Relaxed structures from a DFT study of a Si dangling bond (backed by three Si, a centre of the Pb family) near the interface of SiO2 on Si(110) (model 2)

They can include metastable forms and reference structures, such as a clean host or a free molecule. Learned potentials proposed many of the starting structures, and made any amorphous part.

A periodic cell (H3O73Si153, charge -1), relaxed in r2SCAN:
229
Lattice="10.8886 0 0 0 11.5491 0 0.126 0.4346 30.8014" pbc="T T T"
Si 4.139 6.38 0.426
O 0.714 4.46 0.506
O 9.394 5.936 0.459
O 9.521 10.409 0.485
O 5.773 0.249 0.83
O 5.588 7.045 0.756
H 0.562 7.71 0.809
O 7.455 8.913 1.139
Si 2.702 2.073 1.643
Si 1.328 0.112 1.676
Si 8.161 2.267 1.719
Si 8.434 10.108 1.682
Si 6.777 4.103 1.759
Si 8.356 5.875 1.76
Si 6.762 7.568 1.762
Si 1.486 4.082 1.899
Si 2.622 9.707 1.903
Si 6.935 0.321 1.988
Si 1.314 7.799 2.096
Si 2.784 5.983 2.224
Si 4.104 2.09 3.624
Si 0.032 0.171 3.666
Si 9.564 2.117 3.657
Si 5.473 4.031 3.736
Si 4.162 9.786 3.706
Si 9.549 9.79 3.748
Si 5.509 0.191 3.833
Si 0.07 4.005 3.783
Si 9.541 5.881 3.79
Si 5.566 7.879 3.801
Si 10.823 7.83 3.913
Si 4.201 5.978 4.013
Si 1.404 0.175 5.606
Si 2.785 2.087 5.614
Si 8.223 2.094 5.631
Si 2.783 9.796 5.642
Si 1.424 4.005 5.711
Si 6.823 3.984 5.677
Si 8.171 5.911 5.692
Si 1.404 7.872 5.742
Si 6.878 7.885 5.726
Si 8.204 9.826 5.687
Si 6.837 0.19 5.754
Si 2.759 5.944 5.83
Si 0.064 0.175 7.564
Si 4.108 2.086 7.591
Si 9.577 2.091 7.572
Si 0.051 4.012 7.627
Si 5.476 4.001 7.622
Si 9.57 5.933 7.598
Si 0.037 7.873 7.64
Si 5.487 7.874 7.631
Si 4.116 9.797 7.601
Si 9.579 9.809 7.604
Si 5.478 0.174 7.659
Si 4.134 5.94 7.712
Si 1.398 0.171 9.511
Si 2.759 2.096 9.536
Si 8.217 2.091 9.509
Si 6.849 4.008 9.545
Si 8.211 5.935 9.524
Si 6.855 7.869 9.544
Si 2.76 9.795 9.533
Si 8.215 9.798 9.534
Si 6.85 0.17 9.566
Si 1.398 4.019 9.569
Si 2.762 5.941 9.615
Si 1.399 7.867 9.555
Si 10.922 0.173 11.436
Si 9.565 2.103 11.441
Si 5.486 0.173 11.481
Si 4.128 2.096 11.47
Si 0.048 4.017 11.505
Si 5.496 4.018 11.492
Si 4.132 5.936 11.525
Si 9.56 5.939 11.457
Si 5.484 7.869 11.462
Si 10.927 7.863 11.463
Si 4.124 9.796 11.463
Si 9.565 9.791 11.466
Si 1.414 11.715 13.342
Si 6.845 0.192 13.399
Si 2.792 2.077 13.419
Si 8.2 2.116 13.361
Si 1.421 3.998 13.445
Si 6.829 4.034 13.449
Si 8.198 5.959 13.379
Si 1.426 7.846 13.357
Si 6.808 7.876 13.4
Si 2.765 9.792 13.392
Si 8.177 9.799 13.38
Si 2.783 5.922 13.458
Si 10.937 11.714 15.245
Si 9.561 2.093 15.267
Si 9.592 5.926 15.271
Si 0.075 7.883 15.254
Si 5.414 7.9 15.311
Si 9.587 9.777 15.256
Si 4.137 2.076 15.382
Si 5.467 4.013 15.415
Si 10.937 4.004 15.371
Si 4.074 5.943 15.443
Si 4.084 9.864 15.351
Si 5.536 11.686 15.35
Si 8.141 5.844 17.113
Si 1.495 8.11 17.114
Si 1.325 0.303 17.219
Si 8.185 1.973 17.168
Si 6.821 7.79 17.172
Si 2.728 2.176 17.297
Si 8.367 9.586 17.255
Si 6.951 11.555 17.255
Si 6.776 3.912 17.399
Si 1.306 4.077 17.399
Si 2.63 6.045 17.36
Si 2.885 9.982 17.395
O 0.114 0.584 18.339
O 9.506 9.292 18.454
Si 9.826 1.635 18.806
Si 10.899 8.478 18.833
Si 9.392 5.806 19.061
Si 5.454 7.883 19.09
Si 5.558 11.704 19.131
O 10.598 6.926 19.211
Si 4.021 1.941 19.262
Si 10.655 3.779 19.259
Si 3.977 6.025 19.288
Si 5.281 4.029 19.367
Si 4.157 9.823 19.444
O 0.823 9.207 20.045
O 9.182 0.961 20.163
O 6.6 7.626 20.269
O 6.558 0.595 20.403
Si 7.938 6.776 20.615
O 7.777 2.992 20.916
O 1.488 11.667 20.907
Si 7.847 1.371 20.985
Si 2.65 1.255 21.151
O 8.956 7.906 21.2
Si 6.695 4.141 21.298
Si 0.986 10.184 21.331
Si 0.713 3.745 21.406
O 1.417 5.201 21.418
Si 2.858 5.932 21.409
O 1.829 2.585 21.599
O 7.449 5.563 21.597
O 10.37 10.129 21.968
O 2.567 7.296 22.214
Si 9.117 9.138 22.223
O 3.82 5.006 22.333
O 7.742 9.993 22.281
O 3.599 0.788 22.392
O 2.045 9.747 22.492
O 7.921 1.025 22.557
O 10.609 3.644 22.729
O 6.026 3.798 22.762
Si 2.817 8.534 23.202
Si 7.365 11.231 23.257
O 4.446 8.602 23.433
Si 4.936 4.768 23.465
O 5.778 11.272 23.524
O 9.313 8.402 23.635
Si 4.416 0.576 23.771
O 5.57 6.193 23.893
H 4.79 1.857 24.349
Si 10.968 3.427 24.294
O 1.695 3.528 24.415
Si 5.355 7.698 24.441
O 8.201 11.102 24.63
O 6.816 8.34 24.686
O 2.217 8.356 24.724
O 10.553 1.955 24.848
O 4.268 4.056 24.766
Si 8.409 8.041 24.904
O 3.487 11.334 24.881
O 2.509 5.89 25.176
O 8.632 6.484 25.203
Si 2.767 4.316 25.317
O 10.281 4.495 25.315
Si 2.842 7.326 25.817
O 4.467 7.577 25.836
O 9.037 9.002 26.055
Si 8.682 10.576 26.071
Si 9.669 5.723 26.164
Si 10.253 1.565 26.395
Si 3.349 11.438 26.492
O 9.927 11.52 26.54
O 10.857 6.709 26.623
O 8.925 2.367 26.828
O 3.163 1.426 26.943
O 2.526 3.91 26.865
O 2.029 10.634 27.017
O 6.444 1.465 27.071
O 7.412 10.592 27.05
O 6.792 3.941 27.201
H 5.671 6.853 27.16
O 4.757 10.936 27.155
O 0.625 2.042 27.319
O 6.608 6.675 27.308
O 2.311 7.349 27.349
O 8.86 5.394 27.535
Si 2.161 2.509 27.59
Si 7.521 2.55 27.591
Si 6.217 11.498 27.573
Si 7.271 5.335 27.873
Si 0.764 7.283 27.899
O 0.439 8.831 28.239
Si 1.337 10.165 28.419
O 7.901 2.476 29.186
O 2.491 2.73 29.169
O 0.399 6.367 29.196
O 0.397 11.213 29.209
O 6.457 11.559 29.161
O 2.585 9.996 29.395
O 6.967 5.143 29.465
O 9.764 4.204 29.819
O 4.013 0.804 29.918
O 5.127 3.126 29.946
O 10.241 1.686 30.213
Si 3.691 2.374 30.224
Si 9.082 2.801 30.27
O 4.514 5.502 30.329
O 3.458 7.865 30.309
Si 5.358 11.534 30.308
Si 5.815 4.529 30.438
Si 10.568 5.494 30.368
O 4.99 9.981 30.471
Si 3.468 9.458 30.601
Si 10.818 11.794 30.65

A periodic cell (H3O73Si153, net moment 1 μB), relaxed in r2SCAN:
229
Lattice="10.8886 0 0 0 11.5491 0 0.126 0.4346 30.8014" pbc="T T T"
Si 4.132 6.378 0.427
O 0.711 4.459 0.504
O 9.391 5.938 0.46
O 9.517 10.41 0.486
O 5.762 0.245 0.836
O 5.581 7.043 0.756
H 0.554 7.709 0.81
O 7.448 8.914 1.136
Si 2.698 2.072 1.644
Si 1.325 0.113 1.675
Si 8.156 2.266 1.718
Si 8.427 10.108 1.68
Si 6.774 4.103 1.759
Si 8.351 5.876 1.759
Si 6.757 7.568 1.759
Si 1.482 4.082 1.897
Si 2.617 9.707 1.899
Si 6.93 0.32 1.988
Si 1.309 7.8 2.096
Si 2.777 5.983 2.225
Si 4.1 2.091 3.623
Si 0.027 0.171 3.665
Si 9.559 2.117 3.655
Si 5.468 4.032 3.734
Si 4.158 9.786 3.702
Si 9.544 9.79 3.746
Si 5.503 0.191 3.834
Si 0.065 4.006 3.781
Si 9.537 5.882 3.789
Si 5.561 7.88 3.799
Si 10.817 7.831 3.912
Si 4.197 5.978 4.012
Si 1.4 0.176 5.604
Si 2.78 2.088 5.612
Si 8.218 2.095 5.63
Si 2.778 9.797 5.638
Si 1.419 4.006 5.708
Si 6.819 3.985 5.674
Si 8.166 5.913 5.69
Si 1.4 7.874 5.739
Si 6.874 7.887 5.723
Si 8.199 9.827 5.685
Si 6.833 0.191 5.753
Si 2.753 5.945 5.829
Si 0.059 0.176 7.561
Si 4.104 2.087 7.588
Si 9.573 2.092 7.569
Si 0.046 4.013 7.624
Si 5.471 4.003 7.618
Si 9.565 5.934 7.595
Si 0.031 7.875 7.636
Si 5.483 7.875 7.627
Si 4.113 9.798 7.595
Si 9.574 9.811 7.602
Si 5.473 0.175 7.657
Si 4.13 5.941 7.709
Si 1.394 0.172 9.507
Si 2.754 2.097 9.532
Si 8.212 2.093 9.506
Si 6.844 4.009 9.541
Si 8.206 5.935 9.521
Si 1.394 7.867 9.548
Si 6.851 7.87 9.54
Si 2.754 9.796 9.525
Si 8.209 9.8 9.532
Si 6.845 0.172 9.563
Si 1.394 4.019 9.566
Si 2.757 5.942 9.609
Si 10.917 0.175 11.431
Si 9.561 2.104 11.438
Si 5.479 0.174 11.477
Si 4.121 2.097 11.467
Si 5.488 4.018 11.487
Si 10.933 4.017 11.501
Si 4.125 5.936 11.52
Si 9.556 5.938 11.453
Si 5.478 7.867 11.456
Si 10.921 7.863 11.455
Si 4.121 9.795 11.452
Si 9.561 9.792 11.463
Si 1.416 7.844 13.349
Si 1.406 11.718 13.338
Si 6.844 0.192 13.392
Si 2.787 2.077 13.418
Si 8.195 2.119 13.356
Si 1.411 3.998 13.446
Si 6.822 4.033 13.442
Si 8.191 5.955 13.373
Si 6.808 7.875 13.39
Si 2.753 9.791 13.372
Si 8.173 9.8 13.377
Si 2.774 5.921 13.453
Si 10.944 7.878 15.239
Si 10.922 11.72 15.237
Si 9.546 2.096 15.268
Si 9.576 5.924 15.27
Si 5.413 7.888 15.301
Si 9.575 9.779 15.262
Si 4.099 9.859 15.309
Si 5.535 11.692 15.343
Si 4.134 2.078 15.38
Si 5.469 4.011 15.413
Si 10.929 4.003 15.376
Si 4.071 5.935 15.434
Si 8.147 5.838 17.132
Si 1.471 8.077 17.098
Si 1.3 0.334 17.209
Si 8.181 1.98 17.184
Si 6.826 7.788 17.16
Si 6.952 11.552 17.249
Si 2.732 2.182 17.299
Si 8.374 9.585 17.276
Si 2.813 9.982 17.294
Si 6.769 3.916 17.405
Si 1.3 4.075 17.405
Si 2.637 6.034 17.352
O 0.105 0.584 18.346
O 9.516 9.29 18.472
Si 9.822 1.639 18.823
Si 10.911 8.472 18.837
Si 9.406 5.802 19.081
Si 5.48 7.781 19.097
Si 5.586 11.81 19.144
O 10.611 6.924 19.23
Si 4.315 9.825 19.15
Si 4.003 1.986 19.286
Si 10.663 3.776 19.274
Si 3.948 5.992 19.307
Si 5.304 4.038 19.389
O 0.881 9.202 20.021
O 9.194 0.967 20.189
O 6.615 7.601 20.277
O 6.573 0.622 20.424
Si 7.967 6.767 20.646
O 7.794 3.006 20.934
O 1.558 11.635 20.856
Si 7.871 1.389 21.021
Si 2.661 1.262 21.171
O 8.969 7.915 21.212
Si 6.711 4.149 21.334
Si 1.017 10.174 21.319
Si 0.698 3.728 21.434
O 1.417 5.177 21.445
Si 2.854 5.909 21.438
O 1.802 2.554 21.631
O 7.467 5.568 21.633
O 10.408 10.12 21.953
O 2.569 7.293 22.201
Si 9.14 9.149 22.237
O 3.837 4.997 22.343
O 7.775 10.019 22.272
O 3.629 0.774 22.382
O 2.108 9.741 22.448
O 7.926 1.04 22.587
O 10.586 3.628 22.742
O 6.035 3.794 22.785
Si 2.833 8.523 23.205
Si 7.38 11.232 23.278
O 4.461 8.581 23.418
Si 4.94 4.759 23.495
O 5.789 11.259 23.521
O 9.331 8.426 23.65
Si 4.432 0.569 23.78
O 5.571 6.183 23.921
H 4.81 1.854 24.342
Si 10.959 3.42 24.311
O 1.686 3.546 24.407
Si 5.365 7.696 24.456
O 8.216 11.091 24.641
O 6.828 8.342 24.671
O 2.216 8.358 24.713
O 4.258 4.035 24.777
O 10.561 1.944 24.862
Si 8.419 8.045 24.913
O 3.491 11.336 24.879
O 2.532 5.898 25.168
O 8.642 6.485 25.192
Si 2.757 4.319 25.326
O 10.27 4.488 25.323
Si 2.844 7.336 25.82
O 4.465 7.609 25.839
O 9.036 8.996 26.073
Si 8.681 10.571 26.094
Si 9.668 5.724 26.168
Si 10.251 1.56 26.413
Si 3.342 11.446 26.495
O 10.863 6.705 26.618
O 9.924 11.516 26.56
O 8.921 2.366 26.828
O 3.154 1.44 26.929
O 2.5 3.92 26.869
O 2.022 10.643 27.012
O 6.443 1.466 27.069
O 7.397 10.586 27.051
O 6.794 3.943 27.199
O 4.749 10.945 27.156
O 0.619 2.041 27.335
O 6.612 6.673 27.285
H 5.672 6.881 27.254
O 2.309 7.354 27.347
O 8.857 5.403 27.536
Si 2.154 2.513 27.597
Si 7.518 2.551 27.594
Si 6.21 11.503 27.579
Si 7.269 5.337 27.875
Si 0.761 7.285 27.9
O 0.434 8.834 28.229
Si 1.333 10.168 28.417
O 7.896 2.48 29.188
O 2.493 2.733 29.171
O 0.394 6.37 29.195
O 0.396 11.213 29.212
O 6.454 11.564 29.165
O 2.587 9.991 29.384
O 6.954 5.152 29.463
O 9.758 4.207 29.818
O 4.008 0.802 29.918
O 5.127 3.123 29.947
O 10.238 1.687 30.21
Si 3.691 2.373 30.228
Si 9.08 2.803 30.272
O 4.505 5.498 30.333
O 3.451 7.861 30.308
Si 5.352 11.532 30.311
Si 5.809 4.529 30.439
Si 10.564 5.495 30.369
O 4.987 9.978 30.467
Si 3.464 9.455 30.595
Si 10.814 11.795 30.651

A periodic cell (H3O73Si153, charge +1), relaxed in r2SCAN:
229
Lattice="10.8886 0 0 0 11.5491 0 0.126 0.4346 30.8014" pbc="T T T"
Si 4.125 6.379 0.427
O 0.705 4.459 0.506
O 9.388 5.94 0.462
O 9.511 10.413 0.487
O 5.755 0.248 0.839
O 5.574 7.043 0.757
H 0.544 7.712 0.81
O 7.44 8.917 1.135
Si 2.693 2.073 1.644
Si 1.32 0.115 1.675
Si 8.151 2.269 1.718
Si 8.42 10.11 1.677
Si 6.77 4.106 1.758
Si 8.346 5.879 1.758
Si 6.751 7.571 1.756
Si 1.479 4.083 1.897
Si 2.61 9.709 1.896
Si 6.925 0.323 1.988
Si 1.302 7.803 2.093
Si 2.769 5.986 2.225
Si 4.094 2.093 3.622
Si 0.02 0.172 3.663
Si 9.553 2.119 3.655
Si 5.461 4.034 3.732
Si 4.151 9.788 3.699
Si 9.538 9.792 3.745
Si 5.495 0.192 3.832
Si 0.057 4.007 3.78
Si 9.531 5.884 3.788
Si 5.553 7.882 3.796
Si 10.81 7.833 3.91
Si 4.19 5.981 4.01
Si 1.393 0.177 5.6
Si 2.772 2.09 5.609
Si 8.21 2.097 5.627
Si 2.769 9.798 5.634
Si 6.827 0.192 5.749
Si 1.412 4.007 5.707
Si 6.812 3.987 5.671
Si 8.158 5.914 5.687
Si 1.393 7.875 5.735
Si 6.868 7.888 5.719
Si 8.191 9.828 5.682
Si 2.745 5.947 5.826
Si 0.05 0.177 7.556
Si 4.097 2.088 7.583
Si 9.565 2.093 7.566
Si 0.037 4.014 7.622
Si 5.463 4.003 7.614
Si 9.557 5.935 7.591
Si 5.475 7.875 7.621
Si 10.91 7.875 7.631
Si 4.107 9.798 7.589
Si 9.566 9.812 7.597
Si 5.464 0.176 7.651
Si 4.123 5.942 7.704
Si 1.387 0.173 9.5
Si 2.746 2.096 9.527
Si 8.203 2.094 9.503
Si 6.835 4.01 9.537
Si 8.197 5.934 9.517
Si 1.387 7.867 9.541
Si 6.844 7.87 9.533
Si 2.744 9.796 9.517
Si 8.2 9.8 9.528
Si 6.837 0.174 9.555
Si 1.388 4.019 9.561
Si 2.749 5.941 9.605
Si 10.909 0.174 11.423
Si 9.556 2.103 11.432
Si 9.552 5.934 11.446
Si 5.469 7.863 11.449
Si 10.911 7.86 11.446
Si 4.117 9.793 11.439
Si 5.468 0.175 11.469
Si 4.109 2.1 11.464
Si 5.482 4.016 11.484
Si 10.928 4.014 11.498
Si 4.115 5.932 11.516
Si 9.556 9.791 11.454
Si 1.405 7.837 13.34
Si 1.395 11.72 13.331
Si 6.845 0.192 13.373
Si 2.777 2.076 13.418
Si 8.193 2.118 13.353
Si 6.817 4.03 13.438
Si 8.19 5.948 13.369
Si 6.812 7.869 13.372
Si 2.735 9.786 13.353
Si 8.171 9.797 13.371
Si 1.393 3.998 13.451
Si 2.765 5.914 13.451
Si 10.939 7.874 15.235
Si 10.918 11.721 15.236
Si 9.53 2.091 15.276
Si 9.559 5.933 15.278
Si 5.415 7.87 15.281
Si 4.12 9.845 15.257
Si 9.572 9.78 15.257
Si 5.534 11.689 15.322
Si 4.13 2.078 15.377
Si 5.472 4.005 15.412
Si 10.914 4.001 15.394
Si 4.069 5.923 15.428
Si 6.827 7.801 17.138
Si 1.473 8.062 17.088
Si 1.296 0.355 17.206
Si 8.17 1.978 17.21
Si 8.144 5.83 17.159
Si 2.8 9.983 17.24
Si 6.948 11.527 17.225
Si 2.742 2.187 17.302
Si 2.647 6.028 17.35
Si 8.389 9.579 17.284
Si 6.758 3.915 17.414
Si 1.3 4.076 17.414
O 0.106 0.582 18.349
O 9.53 9.289 18.477
Si 9.827 1.636 18.84
Si 10.93 8.475 18.839
Si 4.459 9.835 18.927
Si 9.426 5.799 19.095
Si 5.49 7.736 19.115
Si 5.596 0.317 19.159
O 10.631 6.925 19.222
Si 3.989 2.017 19.308
Si 10.675 3.772 19.285
Si 3.929 5.976 19.325
Si 5.319 4.046 19.409
O 0.918 9.204 20.01
O 9.22 0.973 20.218
O 6.65 7.592 20.256
O 6.606 0.629 20.411
Si 8.001 6.763 20.664
O 1.599 11.621 20.839
O 7.804 3.013 20.941
Si 7.894 1.398 21.044
Si 2.669 1.264 21.195
O 8.989 7.922 21.218
Si 1.043 10.168 21.32
Si 6.724 4.152 21.359
Si 0.691 3.718 21.457
O 1.419 5.162 21.456
Si 2.851 5.9 21.468
O 1.79 2.539 21.646
O 7.476 5.574 21.646
O 10.437 10.113 21.95
O 2.56 7.291 22.204
Si 9.16 9.155 22.248
O 7.8 10.034 22.262
O 3.651 0.779 22.388
O 3.853 4.996 22.351
O 2.148 9.738 22.431
O 7.918 1.046 22.605
O 10.573 3.618 22.751
O 6.043 3.793 22.8
Si 2.846 8.515 23.215
Si 7.388 11.226 23.29
O 4.473 8.557 23.411
Si 4.945 4.753 23.52
O 5.794 11.24 23.515
O 9.343 8.434 23.659
Si 4.448 0.562 23.796
O 5.579 6.172 23.946
Si 10.954 3.416 24.326
H 4.842 1.844 24.353
O 1.681 3.561 24.4
Si 5.375 7.69 24.472
O 8.227 11.082 24.646
O 6.838 8.343 24.663
O 2.22 8.361 24.714
O 4.252 4.017 24.783
O 10.568 1.939 24.872
Si 8.426 8.045 24.922
O 3.495 11.335 24.882
O 2.555 5.904 25.165
O 8.649 6.486 25.19
Si 2.752 4.321 25.332
O 10.264 4.485 25.329
Si 2.85 7.341 25.828
O 4.467 7.628 25.845
O 9.038 8.994 26.084
Si 8.681 10.568 26.109
Si 9.67 5.724 26.175
Si 10.248 1.559 26.425
Si 3.338 11.451 26.502
O 10.87 6.701 26.618
O 9.92 11.515 26.572
O 8.916 2.366 26.826
O 3.146 1.448 26.921
O 2.484 3.925 26.871
O 2.016 10.648 27.011
O 7.386 10.584 27.048
O 6.441 1.467 27.071
O 6.795 3.946 27.199
O 4.744 10.951 27.162
O 0.613 2.042 27.346
O 6.613 6.673 27.275
H 5.681 6.904 27.328
O 2.311 7.354 27.351
O 8.856 5.408 27.539
Si 2.148 2.515 27.603
Si 7.515 2.554 27.597
Si 6.206 11.506 27.585
Si 7.268 5.339 27.879
Si 0.761 7.285 27.904
O 0.433 8.835 28.226
Si 1.329 10.169 28.418
O 7.894 2.483 29.189
O 2.494 2.736 29.173
O 0.392 6.372 29.197
O 0.392 11.212 29.214
O 6.455 11.565 29.17
O 2.587 9.994 29.379
O 6.946 5.16 29.464
O 9.753 4.21 29.818
O 4.006 0.803 29.916
O 5.126 3.124 29.948
O 10.235 1.689 30.21
Si 3.692 2.373 30.229
Si 9.077 2.806 30.272
O 4.498 5.498 30.334
O 3.445 7.863 30.307
Si 5.35 11.533 30.313
Si 5.803 4.532 30.44
Si 10.56 5.497 30.37
O 4.984 9.979 30.469
Si 3.461 9.457 30.593
Si 10.808 11.797 30.651

A periodic cell (H3O73Si153, charge +1), relaxed in HSE06:
229
Lattice="10.8886 0 0 0 11.5491 0 0.126 0.4346 30.8014" pbc="T T T"
O 0.718 4.475 0.53
O 9.394 5.935 0.485
Si 4.139 6.39 0.458
O 9.523 10.406 0.515
O 5.787 0.257 0.845
O 5.589 7.042 0.79
H 0.557 7.713 0.843
O 7.456 8.914 1.179
Si 1.322 0.113 1.698
Si 2.688 2.074 1.658
Si 8.157 2.272 1.741
Si 8.434 10.109 1.706
Si 6.778 4.109 1.778
Si 8.354 5.876 1.78
Si 6.763 7.568 1.787
Si 1.485 4.089 1.918
Si 2.611 9.71 1.933
Si 6.939 0.324 2.008
Si 1.312 7.802 2.125
Si 2.779 5.988 2.251
Si 4.096 2.093 3.631
Si 0.025 0.177 3.682
Si 9.56 2.123 3.672
Si 5.465 4.033 3.747
Si 4.159 9.788 3.724
Si 5.498 0.194 3.842
Si 0.064 4.01 3.798
Si 9.539 5.884 3.808
Si 5.557 7.881 3.818
Si 9.55 9.795 3.768
Si 10.814 7.833 3.934
Si 4.199 5.979 4.034
Si 1.4 0.18 5.613
Si 2.777 2.091 5.618
Si 8.214 2.098 5.638
Si 2.773 9.8 5.649
Si 1.419 4.007 5.72
Si 6.816 3.986 5.682
Si 8.16 5.913 5.699
Si 6.874 7.889 5.734
Si 8.194 9.831 5.694
Si 6.83 0.195 5.757
Si 2.748 5.947 5.841
Si 1.401 7.876 5.751
Si 0.053 0.179 7.562
Si 4.101 2.09 7.589
Si 9.569 2.094 7.572
Si 0.039 4.014 7.628
Si 5.465 4.004 7.62
Si 9.562 5.935 7.597
Si 5.476 7.877 7.628
Si 10.911 7.876 7.638
Si 4.111 9.8 7.598
Si 9.571 9.814 7.604
Si 5.467 0.178 7.656
Si 4.128 5.943 7.714
Si 1.39 0.175 9.502
Si 2.747 2.098 9.527
Si 8.204 2.095 9.502
Si 6.838 4.01 9.537
Si 8.198 5.935 9.517
Si 1.39 7.868 9.543
Si 6.847 7.871 9.533
Si 2.744 9.797 9.518
Si 8.201 9.802 9.527
Si 6.84 0.175 9.555
Si 1.39 4.02 9.563
Si 2.749 5.942 9.607
Si 10.908 0.176 11.418
Si 9.557 2.106 11.427
Si 9.553 5.935 11.441
Si 5.468 7.864 11.442
Si 10.91 7.861 11.441
Si 4.117 9.794 11.435
Si 9.557 9.792 11.45
Si 5.467 0.176 11.461
Si 4.112 2.101 11.459
Si 5.481 4.017 11.478
Si 10.927 4.016 11.493
Si 4.117 5.933 11.512
Si 8.19 2.122 13.34
Si 1.405 7.836 13.33
Si 2.729 9.787 13.338
Si 1.395 11.722 13.321
Si 6.846 0.195 13.36
Si 2.775 2.078 13.407
Si 1.393 3.997 13.442
Si 6.816 4.033 13.427
Si 2.763 5.915 13.44
Si 8.188 5.949 13.357
Si 6.812 7.87 13.36
Si 8.168 9.799 13.358
Si 10.936 7.873 15.218
Si 4.118 9.848 15.236
Si 9.572 9.78 15.236
Si 10.911 11.724 15.218
Si 9.525 2.093 15.259
Si 9.559 5.928 15.262
Si 5.41 7.873 15.259
Si 5.528 11.695 15.299
Si 4.127 2.081 15.362
Si 5.467 4.007 15.394
Si 10.913 4 15.379
Si 4.066 5.926 15.413
Si 8.133 5.823 17.132
Si 6.828 7.798 17.108
Si 1.468 8.065 17.072
Si 1.287 0.373 17.183
Si 8.161 1.979 17.186
Si 2.783 9.993 17.2
Si 6.94 11.523 17.195
Si 2.741 2.195 17.287
Si 2.642 6.03 17.328
Si 8.388 9.578 17.254
Si 6.747 3.91 17.393
Si 1.294 4.079 17.401
O 0.106 0.61 18.326
O 9.526 9.297 18.446
Si 9.818 1.651 18.816
Si 10.919 8.48 18.816
Si 4.487 9.836 18.842
Si 5.597 0.329 19.129
Si 9.409 5.806 19.068
Si 5.494 7.723 19.075
O 10.609 6.932 19.185
Si 3.974 2.01 19.3
Si 10.662 3.786 19.269
Si 3.927 5.974 19.298
Si 5.309 4.039 19.387
O 0.903 9.199 19.994
O 9.215 0.987 20.191
O 6.637 7.592 20.229
O 6.609 0.618 20.377
Si 7.986 6.764 20.638
O 1.602 11.593 20.836
O 7.783 3.007 20.916
Si 7.887 1.395 21.018
Si 2.651 1.249 21.194
O 8.967 7.921 21.2
Si 6.71 4.149 21.337
Si 1.031 10.146 21.315
Si 0.681 3.718 21.441
O 1.442 5.142 21.414
Si 2.861 5.894 21.444
O 1.754 2.517 21.619
O 7.46 5.571 21.609
O 10.427 10.092 21.943
O 2.556 7.272 22.193
Si 9.144 9.144 22.238
O 3.874 5 22.32
O 7.793 10.031 22.258
O 3.623 0.781 22.397
O 2.131 9.707 22.424
O 7.908 1.039 22.575
O 10.577 3.649 22.745
O 6.045 3.797 22.784
Si 2.833 8.49 23.211
Si 7.372 11.229 23.272
O 4.457 8.538 23.41
Si 4.946 4.751 23.503
O 5.779 11.247 23.483
O 9.318 8.412 23.64
Si 4.434 0.559 23.795
O 5.569 6.166 23.95
H 4.834 1.841 24.35
Si 10.946 3.445 24.321
O 1.671 3.573 24.399
Si 5.361 7.681 24.476
O 8.193 11.097 24.637
O 2.208 8.335 24.708
O 6.822 8.336 24.664
O 4.244 4.003 24.751
O 10.552 1.971 24.866
Si 8.411 8.05 24.916
O 3.5 11.329 24.893
O 2.565 5.891 25.176
O 8.638 6.499 25.209
Si 2.757 4.311 25.326
O 10.258 4.513 25.323
Si 2.844 7.33 25.832
O 4.456 7.626 25.846
O 9.034 9.015 26.054
Si 8.678 10.586 26.089
Si 9.66 5.736 26.187
Si 10.253 1.573 26.415
Si 3.351 11.439 26.513
O 9.922 11.53 26.533
O 10.855 6.71 26.643
O 8.929 2.372 26.846
O 3.155 1.43 26.931
O 2.508 3.903 26.861
O 2.041 10.632 27.043
O 6.46 1.466 27.096
O 7.408 10.596 27.057
O 6.799 3.938 27.224
O 4.764 10.949 27.157
O 0.628 2.039 27.33
O 6.598 6.66 27.298
H 5.671 6.892 27.369
O 2.302 7.341 27.351
O 8.848 5.405 27.546
Si 2.161 2.504 27.602
Si 7.53 2.553 27.62
Si 6.219 11.504 27.596
Si 7.265 5.333 27.898
Si 0.76 7.282 27.922
O 0.452 8.831 28.254
Si 1.343 10.166 28.448
O 7.912 2.482 29.208
O 2.506 2.728 29.17
O 0.392 6.37 29.215
O 0.395 11.206 29.234
O 6.453 11.547 29.179
O 2.587 10.001 29.424
O 6.947 5.155 29.481
O 4.022 0.812 29.943
O 9.769 4.204 29.85
O 5.118 3.14 29.982
O 10.239 1.681 30.245
Si 3.692 2.378 30.243
Si 9.089 2.802 30.297
O 3.461 7.875 30.343
Si 5.361 11.539 30.334
O 4.509 5.513 30.362
Si 10.568 5.498 30.394
Si 5.806 4.541 30.464
O 4.985 9.992 30.512
Si 3.467 9.466 30.633
Si 10.813 11.788 30.673
